Relaxed structures: Fm-3m Al(111) on Fddd TiSi2(010)

3 cells of Al(111) on 1 of TiSi2(010), with [11-2] along [100]; the film is strained by +0.8% and −1.9% in the plane and +0.7% along its normal. The learned potential PET-MAD placed the film on the substrate, for up to three pairs of terminations. DFT then relaxed up to 6 Å on each side of the interface, with the rest of the substrate held and the rest of the film rigid, and the same atoms of each slab alone.

The interface (Al18Si12Ti6), relaxed in r2SCAN+rVV10:
36
Lattice="4.7772 0 0 2.3886 4.2541 0 0 0 38.4" pbc="T T F"
Si 3.573 2.115 6.894
Ti 2.394 4.252 7.428
Si 5.971 2.13 8.17
Si 2.391 0 8.574
Ti 3.581 2.128 9.502
Si 4.777 0.001 10.185
Si 5.968 2.126 10.742
Ti 2.389 0.001 11.475
Si 3.583 2.127 12.199
Si 0 0 12.821
Ti 5.969 2.129 13.601
Si 2.386 0.003 14.247
Si 3.58 2.131 14.879
Ti 4.774 0.004 15.564
Si 5.965 2.132 16.395
Si 2.388 0.008 16.866
Ti 3.576 2.136 17.668
Si 4.779 0.018 18.126
Al 2.383 0.012 19.526
Al 4.727 1.517 20.132
Al 2.328 2.765 20.117
Al 3.838 0.063 22.287
Al 1.477 1.456 22.39
Al 3.849 2.908 22.39
Al 0.682 0.09 24.701
Al 3.07 1.508 24.701
Al 5.459 2.926 24.701
Al 2.274 0.09 27.013
Al 4.663 1.508 27.013
Al 2.274 2.926 27.013
Al 3.89 0.086 29.318
Al 1.502 1.504 29.318
Al 3.89 2.922 29.318
Al 0.719 0.08 31.645
Al 3.107 1.498 31.645
Al 5.496 2.916 31.645

The strained slab of Fm-3m Al(111) alone (Al18), relaxed in r2SCAN+rVV10:
18
Lattice="4.7772 0 0 2.3886 4.2541 0 0 0 25.6" pbc="T T F"
Al 2.231 0.092 6.973
Al 4.62 1.51 6.973
Al 2.231 2.928 6.973
Al 3.838 0.09 9.305
Al 1.449 1.508 9.305
Al 3.838 2.926 9.305
Al 0.676 0.084 11.644
Al 3.065 1.502 11.644
Al 5.453 2.92 11.644
Al 2.268 0.084 13.955
Al 4.657 1.502 13.955
Al 2.268 2.92 13.955
Al 3.885 0.08 16.261
Al 1.496 1.498 16.261
Al 3.885 2.916 16.261
Al 0.713 0.074 18.588
Al 3.102 1.492 18.588
Al 5.49 2.91 18.588
